Relaxed point defects in Ag3Hg2In3Te8 (P-4)

Each is one defect in a periodic cell, named by the atoms that it adds and removes. Nearby atoms may have rearranged, and its site needn't be the most stable one. Unless it was free, the lattice is the bulk crystal's, which may come from another functional.

One interstitial Ag atom (Ag13Hg8In12Te32, charge -1), relaxed in r2SCAN+rVV10:
65
Lattice="-12.9762 0 0 0 -12.9762 0 -6.4881 -6.4881 12.8303" pbc="T T T"
In -3.203 -3.401 0.093
In -9.714 -9.992 0.19
Te -4.812 -11.364 1.579
Te -8.098 -8.033 1.619
Te -1.655 -8.012 1.553
Te -5.035 -4.933 1.581
Te -11.395 -4.831 1.557
Te -8.155 -1.56 1.607
Te -1.604 -1.628 1.576
Te -11.702 -11.477 1.68
Ag -7.789 -11.421 1.664
Ag -13.046 -9.592 3.146
Ag -6.46 -3.156 3.115
In -9.964 -13.021 3.243
In -3.179 -13 3.221
Ag -6.375 -9.57 3.191
In -3.356 -6.484 3.206
In -9.698 -6.388 3.182
Ag -12.956 -3.195 3.162
Te -8.137 -11.352 4.684
Te -14.557 -11.286 4.733
Te -11.366 -8.075 4.708
Te -14.611 -4.834 4.701
Te -8.045 -4.761 4.724
Te -4.865 -14.616 4.762
Te -11.348 -14.749 4.914
Te -4.779 -8.179 4.909
Hg -13 -12.98 6.336
Hg -12.981 -6.451 6.339
Hg -6.51 -6.473 6.317
Hg -6.475 -12.952 6.351
Hg -9.743 -9.675 6.384
Hg -16.184 -16.231 6.451
Hg -9.52 -16.286 6.611
Hg -16.04 -9.852 6.63
Te -11.349 -11.362 8.017
Te -8.119 -8.06 8.044
Te -11.33 -4.912 8.023
Te -14.628 -14.523 8.077
Te -8.064 -14.453 8.146
Te -4.882 -11.411 8.097
Te -14.565 -7.979 8.106
Te -4.892 -4.877 8.052
In -12.982 -16.256 9.554
In -6.521 -9.75 9.616
In -12.951 -9.695 9.613
Ag -16.286 -6.475 9.638
Ag -9.776 -6.511 9.642
In -6.437 -16.153 9.666
Ag -16.301 -13.022 9.72
Ag -9.803 -12.941 9.665
Te -14.538 -17.938 11.128
Te -8.137 -17.834 11.177
Te -11.417 -14.571 11.192
Te -8.083 -11.434 11.209
Te -14.612 -11.35 11.19
Te -17.885 -8.071 11.205
Te -11.267 -8.191 11.265
Te -17.751 -14.704 11.379
Ag -13.056 -13.007 12.75
Ag -12.896 -6.571 12.717
Ag -6.603 -6.541 12.719
In -9.73 -16.165 12.768
Ag -19.404 -12.995 12.773
In -16.235 -9.709 12.785
